Relaxed structures from a DFT study of the ligand transfer O* + SO2Cl2 → O-SO2Cl* + Cl*, which hands Cl to a top Al atom (originally bonded to 3 O) on bare amorphous Al2O3

They can include metastable forms and reference structures, such as a clean host or a free molecule. Learned potentials proposed many of the starting structures, and made any amorphous part.

A slab (Al36Cl2H6O59S), relaxed in r2SCAN+rVV10 with the first 52 atoms held:
104
Lattice="10.3634 0 0 -0.0736 10.699 0 0 0 27.5" pbc="T T F"
H 0.559 4.656 6
H 9.607 0.713 6.199
H 5.632 10.403 6.731
O 0.467 5.129 6.829
O 9.748 10.666 6.761
H 9.216 6.821 7.071
O 5.081 10.394 7.52
H 5.85 3.325 7.611
H 1.074 0.032 7.696
O 8.667 6.339 7.703
O 9.895 2.857 7.856
O 7.309 9.059 7.923
O 7.394 1.112 8.008
O 5.21 2.731 8.013
O 2.407 3.369 8.13
Al 9.449 4.684 8.081
Al 1.776 5.05 8.104
O 2.843 6.349 8.106
Al 8.641 10.293 8.097
O 1.708 0.529 8.281
Al 1.059 2.227 8.485
Al 5.694 1.061 8.626
O 7.882 4.029 8.639
O 9.609 8.793 8.656
Al 8.473 2.212 8.85
Al 5.698 9.097 8.78
Al 8.071 7.672 8.858
O 3.776 9.044 9.201
Al 3.864 3.176 9.336
O 0.419 4.942 9.326
O 9.387 0.712 9.424
Al 3.141 7.388 9.432
O 4.031 1.361 9.509
O 6.329 7.542 9.528
Al 2.936 10.63 9.5
O 5.972 10.427 9.972
Al 6.879 4.149 10.114
O 0.801 2.328 10.245
O 5.134 4.168 10.174
Al 10.305 8.272 10.16
O 1.593 7.613 10.329
O 9.011 7.104 10.36
O 7.605 2.534 10.503
O 2.728 4.054 10.619
Al 0.226 0.58 10.739
O 4.096 6.629 10.674
Al 0.954 4.024 10.781
O 1.936 10.629 10.955
O 7.274 5.504 11.122
Al 5.875 6.843 11.183
O 9.971 9.604 11.252
Al 4.009 4.947 11.604
Al 5.889 10.109 11.679
Al 8.947 6.035 11.778
Al 8.093 1.829 11.994
O 10.149 4.614 12.003
Al 1.831 7.175 12.053
O 6.293 8.394 12.147
O 9.776 1.372 12.177
O 7.249 0.37 12.477
O 0.106 7.343 12.497
O 4.397 10.537 12.548
O 2.457 5.626 12.621
O 5.208 5.949 12.648
O 4.572 3.486 12.705
Al 2.525 10.352 12.691
O 2.543 8.512 12.937
Al 10.093 9.02 12.931
O 2.346 1.488 13.214
O 7.578 2.802 13.409
Al 0.597 1.377 13.513
O 8.523 5.826 13.497
O 0.767 10.318 13.55
Al 3.498 2.626 13.823
Al 6.91 8.342 13.824
O 8.543 9.063 13.779
Al 5.923 3.274 13.854
Al 9.89 4.648 13.889
Al 7.789 10.629 14.142
O 0.002 2.876 14.199
Al 4.847 0.04 14.327
Al 2.388 5.38 14.387
Al 5.126 6.061 14.369
O 4.997 1.806 14.518
O 6.273 9.86 14.593
O 0.711 5.573 14.825
Al 2.682 8.367 14.76
Al 8.721 2.633 14.861
O 2.944 3.852 14.862
O 6.082 4.655 14.932
O 3.527 6.697 14.904
O 6.448 7.086 14.864
O 3.418 9.92 14.954
Al 7.736 5.75 15.143
O 8.656 0.978 15.196
O 8.697 4.234 15.427
O 1.162 8.143 15.515
Al 0.08 6.89 15.868
O 8.779 6.793 16.104
Cl 1.142 3.509 17.428
O 0.779 6.254 17.597
S 0.615 5.109 18.472
Cl 9.032 4.841 18.785
O 1.296 5.134 19.711

A slab (Al36Cl2H6O59S), relaxed in r2SCAN+rVV10 with the first 52 atoms held:
104
Lattice="10.3634 0 0 -0.0736 10.699 0 0 0 27.5" pbc="T T F"
H 0.559 4.656 6
H 9.607 0.713 6.199
H 5.632 10.403 6.731
O 0.467 5.129 6.829
O 9.748 10.666 6.761
H 9.216 6.821 7.071
O 5.081 10.394 7.52
H 5.85 3.325 7.611
H 1.074 0.032 7.696
O 8.667 6.339 7.703
O 9.895 2.857 7.856
O 7.309 9.059 7.923
O 7.394 1.112 8.008
O 5.21 2.731 8.013
O 2.407 3.369 8.13
Al 9.449 4.684 8.081
Al 1.776 5.05 8.104
O 2.843 6.349 8.106
Al 8.641 10.293 8.097
O 1.708 0.529 8.281
Al 1.059 2.227 8.485
Al 5.694 1.061 8.626
O 7.882 4.029 8.639
O 9.609 8.793 8.656
Al 8.473 2.212 8.85
Al 5.698 9.097 8.78
Al 8.071 7.672 8.858
O 3.776 9.044 9.201
Al 3.864 3.176 9.336
O 0.419 4.942 9.326
O 9.387 0.712 9.424
Al 3.141 7.388 9.432
O 4.031 1.361 9.509
O 6.329 7.542 9.528
Al 2.936 10.63 9.5
O 5.972 10.427 9.972
Al 6.879 4.149 10.114
O 0.801 2.328 10.245
O 5.134 4.168 10.174
Al 10.305 8.272 10.16
O 1.593 7.613 10.329
O 9.011 7.104 10.36
O 7.605 2.534 10.503
O 2.728 4.054 10.619
Al 0.226 0.58 10.739
O 4.096 6.629 10.674
Al 0.954 4.024 10.781
O 1.936 10.629 10.955
O 7.274 5.504 11.122
Al 5.875 6.843 11.183
O 9.971 9.604 11.252
Al 4.009 4.947 11.604
Al 5.898 10.108 11.676
Al 8.935 6.04 11.788
Al 8.106 1.832 11.995
O 10.148 4.634 12.006
Al 1.837 7.18 12.056
O 6.3 8.39 12.146
O 9.785 1.363 12.181
O 7.253 0.375 12.477
O 0.115 7.351 12.518
O 4.406 10.534 12.537
O 2.454 5.626 12.622
O 5.209 5.943 12.638
O 4.569 3.469 12.682
Al 2.532 10.35 12.702
O 2.556 8.507 12.949
Al 10.09 9.029 12.922
O 2.346 1.479 13.219
O 7.599 2.809 13.41
Al 0.597 1.371 13.533
O 8.512 5.852 13.52
O 0.77 10.305 13.564
Al 3.501 2.617 13.821
Al 5.925 3.247 13.816
Al 6.92 8.332 13.821
O 8.547 9.065 13.775
Al 9.897 4.675 13.893
Al 7.799 10.633 14.14
O 0.021 2.899 14.177
Al 4.869 0.044 14.314
Al 2.409 5.371 14.385
Al 5.12 6.044 14.354
O 5.014 1.802 14.496
O 6.288 9.855 14.593
Al 2.75 8.368 14.768
Al 8.755 2.654 14.866
O 2.974 3.855 14.851
O 6.073 4.626 14.886
O 0.736 5.587 14.852
O 3.546 6.688 14.891
O 6.436 7.073 14.855
O 3.437 9.939 14.935
O 8.693 0.989 15.167
Al 7.633 5.67 15.162
O 8.747 4.275 15.401
O 1.306 8.144 15.652
Al 0.241 6.891 15.921
O 8.831 7.037 15.859
O 7.471 5.805 17.187
S 8.566 6.744 17.536
O 10.068 6.472 17.665
Cl 8.055 8.733 17.738
Cl 8.298 6.444 19.614

A slab (Al36Cl2H6O59S), relaxed in r2SCAN+rVV10 with the first 52 atoms held:
104
Lattice="10.3634 0 0 -0.0736 10.699 0 0 0 27.5" pbc="T T F"
H 0.559 4.656 6
H 9.607 0.713 6.199
H 5.632 10.403 6.731
O 0.467 5.129 6.829
O 9.748 10.666 6.761
H 9.216 6.821 7.071
O 5.081 10.394 7.52
H 5.85 3.325 7.611
H 1.074 0.032 7.696
O 8.667 6.339 7.703
O 9.895 2.857 7.856
O 7.309 9.059 7.923
O 7.394 1.112 8.008
O 5.21 2.731 8.013
O 2.407 3.369 8.13
Al 9.449 4.684 8.081
Al 1.776 5.05 8.104
O 2.843 6.349 8.106
Al 8.641 10.293 8.097
O 1.708 0.529 8.281
Al 1.059 2.227 8.485
Al 5.694 1.061 8.626
O 7.882 4.029 8.639
O 9.609 8.793 8.656
Al 8.473 2.212 8.85
Al 5.698 9.097 8.78
Al 8.071 7.672 8.858
O 3.776 9.044 9.201
Al 3.864 3.176 9.336
O 0.419 4.942 9.326
O 9.387 0.712 9.424
Al 3.141 7.388 9.432
O 4.031 1.361 9.509
O 6.329 7.542 9.528
Al 2.936 10.63 9.5
O 5.972 10.427 9.972
Al 6.879 4.149 10.114
O 0.801 2.328 10.245
O 5.134 4.168 10.174
Al 10.305 8.272 10.16
O 1.593 7.613 10.329
O 9.011 7.104 10.36
O 7.605 2.534 10.503
O 2.728 4.054 10.619
Al 0.226 0.58 10.739
O 4.096 6.629 10.674
Al 0.954 4.024 10.781
O 1.936 10.629 10.955
O 7.274 5.504 11.122
Al 5.875 6.843 11.183
O 9.971 9.604 11.252
Al 4.009 4.947 11.604
Al 5.905 10.108 11.671
Al 8.953 6.055 11.803
Al 8.111 1.832 11.993
O 10.15 4.635 12.023
Al 1.829 7.17 12.046
O 6.31 8.388 12.136
O 9.788 1.38 12.178
O 7.261 0.372 12.482
O 0.099 7.333 12.486
O 4.412 10.535 12.519
O 4.567 3.452 12.65
O 2.459 5.627 12.623
O 5.208 5.947 12.639
Al 2.533 10.362 12.689
O 2.548 8.519 12.902
Al 10.118 9.012 12.946
O 2.347 1.498 13.193
O 7.602 2.818 13.405
Al 0.607 1.389 13.517
O 0.774 10.329 13.544
O 8.525 5.867 13.569
Al 3.5 2.622 13.806
Al 5.913 3.211 13.773
Al 6.934 8.32 13.798
O 8.56 9.048 13.797
Al 9.922 4.694 13.926
Al 7.8 10.618 14.144
O 0.018 2.9 14.196
Al 4.87 0.034 14.291
Al 5.098 6.061 14.349
Al 2.407 5.377 14.39
O 5.013 1.789 14.475
O 6.281 9.829 14.577
Al 2.713 8.393 14.717
O 3.006 3.87 14.833
O 6.012 4.592 14.844
O 6.494 7.037 14.829
Al 8.755 2.644 14.868
O 0.743 5.604 14.864
O 3.538 6.724 14.876
O 3.417 9.954 14.893
Al 7.542 5.533 15.095
O 8.652 0.988 15.184
O 8.731 4.265 15.426
O 1.19 8.2 15.445
Al 0.583 6.809 16.178
O 9.158 7.031 16.466
O 7.23 5.816 17.024
S 8.188 6.767 17.594
Cl 7.219 8.529 17.727
Cl 1.525 6.047 17.895
O 8.742 6.476 18.857

A slab (Al36Cl2H6O59S), relaxed in r2SCAN+rVV10 with the first 52 atoms held:
104
Lattice="10.3634 0 0 -0.0736 10.699 0 0 0 27.5" pbc="T T F"
H 0.559 4.656 6
H 9.607 0.713 6.199
H 5.632 10.403 6.731
O 0.467 5.129 6.829
O 9.748 10.666 6.761
H 9.216 6.821 7.071
O 5.081 10.394 7.52
H 5.85 3.325 7.611
H 1.074 0.032 7.696
O 8.667 6.339 7.703
O 9.895 2.857 7.856
O 7.309 9.059 7.923
O 7.394 1.112 8.008
O 5.21 2.731 8.013
O 2.407 3.369 8.13
Al 9.449 4.684 8.081
Al 1.776 5.05 8.104
O 2.843 6.349 8.106
Al 8.641 10.293 8.097
O 1.708 0.529 8.281
Al 1.059 2.227 8.485
Al 5.694 1.061 8.626
O 7.882 4.029 8.639
O 9.609 8.793 8.656
Al 8.473 2.212 8.85
Al 5.698 9.097 8.78
Al 8.071 7.672 8.858
O 3.776 9.044 9.201
Al 3.864 3.176 9.336
O 0.419 4.942 9.326
O 9.387 0.712 9.424
Al 3.141 7.388 9.432
O 4.031 1.361 9.509
O 6.329 7.542 9.528
Al 2.936 10.63 9.5
O 5.972 10.427 9.972
Al 6.879 4.149 10.114
O 0.801 2.328 10.245
O 5.134 4.168 10.174
Al 10.305 8.272 10.16
O 1.593 7.613 10.329
O 9.011 7.104 10.36
O 7.605 2.534 10.503
O 2.728 4.054 10.619
Al 0.226 0.58 10.739
O 4.096 6.629 10.674
Al 0.954 4.024 10.781
O 1.936 10.629 10.955
O 7.274 5.504 11.122
Al 5.875 6.843 11.183
O 9.971 9.604 11.252
Al 4.009 4.947 11.604
Al 5.904 10.11 11.671
Al 8.953 6.055 11.802
Al 8.111 1.83 11.991
O 10.15 4.64 12.021
Al 1.832 7.17 12.046
O 6.305 8.389 12.135
O 9.787 1.379 12.178
O 7.263 0.369 12.48
O 0.102 7.331 12.486
O 4.414 10.54 12.521
O 2.458 5.626 12.627
O 5.21 5.944 12.636
O 4.56 3.451 12.652
Al 2.533 10.364 12.693
O 2.553 8.518 12.901
Al 10.12 9.009 12.943
O 2.34 1.496 13.201
O 7.598 2.815 13.405
Al 0.597 1.382 13.528
O 0.775 10.323 13.543
O 8.528 5.866 13.571
Al 3.492 2.622 13.811
Al 5.907 3.207 13.772
Al 6.931 8.324 13.796
O 8.561 9.039 13.792
Al 9.931 4.702 13.923
Al 7.812 10.613 14.139
O 0.029 2.915 14.183
Al 4.875 0.036 14.294
Al 5.097 6.062 14.345
Al 2.406 5.38 14.396
O 5.009 1.791 14.478
O 6.29 9.835 14.579
Al 2.722 8.395 14.715
O 3 3.871 14.838
O 6.004 4.589 14.844
O 6.497 7.034 14.817
Al 8.766 2.647 14.853
O 0.74 5.615 14.876
O 3.542 6.725 14.875
O 3.419 9.959 14.888
O 8.716 0.982 15.14
Al 7.536 5.517 15.083
O 8.732 4.262 15.425
O 1.207 8.204 15.457
Al 0.599 6.819 16.194
O 9.22 7.131 16.581
O 7.272 5.863 16.987
S 8.063 6.977 17.523
O 7.397 8.198 17.778
Cl 1.604 6.031 17.872
Cl 8.803 6.289 19.244

A slab (Al36Cl2H6O59S), relaxed in r2SCAN+rVV10 with the first 52 atoms held:
104
Lattice="10.3634 0 0 -0.0736 10.699 0 0 0 27.5" pbc="T T F"
H 0.559 4.656 6
H 9.607 0.713 6.199
H 5.632 10.403 6.731
O 0.467 5.129 6.829
O 9.748 10.666 6.761
H 9.216 6.821 7.071
O 5.081 10.394 7.52
H 5.85 3.325 7.611
H 1.074 0.032 7.696
O 8.667 6.339 7.703
O 9.895 2.857 7.856
O 7.309 9.059 7.923
O 7.394 1.112 8.008
O 5.21 2.731 8.013
O 2.407 3.369 8.13
Al 9.449 4.684 8.081
Al 1.776 5.05 8.104
O 2.843 6.349 8.106
Al 8.641 10.293 8.097
O 1.708 0.529 8.281
Al 1.059 2.227 8.485
Al 5.694 1.061 8.626
O 7.882 4.029 8.639
O 9.609 8.793 8.656
Al 8.473 2.212 8.85
Al 5.698 9.097 8.78
Al 8.071 7.672 8.858
O 3.776 9.044 9.201
Al 3.864 3.176 9.336
O 0.419 4.942 9.326
O 9.387 0.712 9.424
Al 3.141 7.388 9.432
O 4.031 1.361 9.509
O 6.329 7.542 9.528
Al 2.936 10.63 9.5
O 5.972 10.427 9.972
Al 6.879 4.149 10.114
O 0.801 2.328 10.245
O 5.134 4.168 10.174
Al 10.305 8.272 10.16
O 1.593 7.613 10.329
O 9.011 7.104 10.36
O 7.605 2.534 10.503
O 2.728 4.054 10.619
Al 0.226 0.58 10.739
O 4.096 6.629 10.674
Al 0.954 4.024 10.781
O 1.936 10.629 10.955
O 7.274 5.504 11.122
Al 5.875 6.843 11.183
O 9.971 9.604 11.252
Al 4.009 4.947 11.604
Al 5.904 10.108 11.671
Al 8.953 6.056 11.803
Al 8.111 1.831 11.992
O 10.149 4.637 12.022
Al 1.83 7.17 12.046
O 6.308 8.388 12.137
O 9.788 1.379 12.178
O 7.262 0.371 12.48
O 0.1 7.331 12.485
O 4.413 10.535 12.521
O 2.459 5.626 12.623
O 5.209 5.947 12.639
O 4.566 3.451 12.65
Al 2.532 10.363 12.688
O 2.549 8.519 12.902
Al 10.121 9.01 12.946
O 2.345 1.496 13.198
O 7.601 2.816 13.406
Al 0.604 1.387 13.522
O 0.775 10.327 13.543
O 8.525 5.868 13.569
Al 3.5 2.621 13.808
Al 5.912 3.211 13.774
Al 6.935 8.32 13.799
O 8.562 9.044 13.795
Al 9.924 4.697 13.924
Al 7.806 10.616 14.139
O 0.022 2.906 14.191
Al 4.872 0.034 14.293
Al 5.098 6.062 14.349
Al 2.408 5.377 14.391
O 5.013 1.789 14.476
O 6.287 9.832 14.578
Al 2.714 8.393 14.717
O 3.007 3.871 14.834
O 6.012 4.593 14.843
O 6.494 7.037 14.83
Al 8.759 2.645 14.863
O 0.744 5.606 14.865
O 3.538 6.724 14.877
O 3.423 9.95 14.899
Al 7.542 5.533 15.095
O 8.678 0.984 15.166
O 8.731 4.264 15.425
O 1.188 8.203 15.442
Al 0.585 6.812 16.177
O 9.159 7.026 16.466
O 7.23 5.813 17.025
S 8.191 6.759 17.596
Cl 7.227 8.522 17.741
Cl 1.53 6.055 17.894
O 8.748 6.46 18.856

A slab (Al36Cl2H6O59S), relaxed in r2SCAN+rVV10 with the first 52 atoms held:
104
Lattice="10.3634 0 0 -0.0736 10.699 0 0 0 27.5" pbc="T T F"
H 0.559 4.656 6
H 9.607 0.713 6.199
H 5.632 10.403 6.731
O 0.467 5.129 6.829
O 9.748 10.666 6.761
H 9.216 6.821 7.071
O 5.081 10.394 7.52
H 5.85 3.325 7.611
H 1.074 0.032 7.696
O 8.667 6.339 7.703
O 9.895 2.857 7.856
O 7.309 9.059 7.923
O 7.394 1.112 8.008
O 5.21 2.731 8.013
O 2.407 3.369 8.13
Al 9.449 4.684 8.081
Al 1.776 5.05 8.104
O 2.843 6.349 8.106
Al 8.641 10.293 8.097
O 1.708 0.529 8.281
Al 1.059 2.227 8.485
Al 5.694 1.061 8.626
O 7.882 4.029 8.639
O 9.609 8.793 8.656
Al 8.473 2.212 8.85
Al 5.698 9.097 8.78
Al 8.071 7.672 8.858
O 3.776 9.044 9.201
Al 3.864 3.176 9.336
O 0.419 4.942 9.326
O 9.387 0.712 9.424
Al 3.141 7.388 9.432
O 4.031 1.361 9.509
O 6.329 7.542 9.528
Al 2.936 10.63 9.5
O 5.972 10.427 9.972
Al 6.879 4.149 10.114
O 0.801 2.328 10.245
O 5.134 4.168 10.174
Al 10.305 8.272 10.16
O 1.593 7.613 10.329
O 9.011 7.104 10.36
O 7.605 2.534 10.503
O 2.728 4.054 10.619
Al 0.226 0.58 10.739
O 4.096 6.629 10.674
Al 0.954 4.024 10.781
O 1.936 10.629 10.955
O 7.274 5.504 11.122
Al 5.875 6.843 11.183
O 9.971 9.604 11.252
Al 4.009 4.947 11.604
Al 5.905 10.109 11.67
Al 8.953 6.055 11.802
Al 8.111 1.829 11.991
O 10.151 4.64 12.021
Al 1.831 7.17 12.046
O 6.305 8.389 12.136
O 9.788 1.379 12.178
O 7.264 0.368 12.48
O 0.101 7.331 12.486
O 4.415 10.54 12.519
O 2.457 5.626 12.627
O 5.21 5.943 12.637
O 4.561 3.45 12.651
Al 2.534 10.364 12.693
O 2.552 8.518 12.9
Al 10.119 9.01 12.943
O 2.34 1.496 13.201
O 7.598 2.815 13.405
Al 0.598 1.382 13.527
O 0.774 10.323 13.544
O 8.528 5.867 13.571
Al 3.493 2.622 13.811
Al 5.908 3.207 13.771
Al 6.931 8.324 13.797
O 8.561 9.039 13.793
Al 9.931 4.702 13.924
Al 7.811 10.613 14.14
O 0.029 2.914 14.184
Al 4.875 0.037 14.293
Al 5.097 6.061 14.346
Al 2.406 5.382 14.395
O 5.009 1.791 14.479
O 6.289 9.835 14.579
Al 2.721 8.395 14.715
O 3.002 3.874 14.837
O 6.005 4.588 14.844
O 6.496 7.033 14.817
Al 8.766 2.647 14.853
O 0.74 5.615 14.876
O 3.542 6.726 14.875
O 3.416 9.961 14.882
O 8.711 0.983 15.143
Al 7.536 5.517 15.083
O 8.733 4.262 15.425
O 1.208 8.205 15.46
Al 0.601 6.819 16.195
O 9.223 7.129 16.585
O 7.273 5.862 16.986
S 8.067 6.97 17.529
O 7.403 8.19 17.793
Cl 1.61 6.028 17.871
Cl 8.809 6.268 19.243
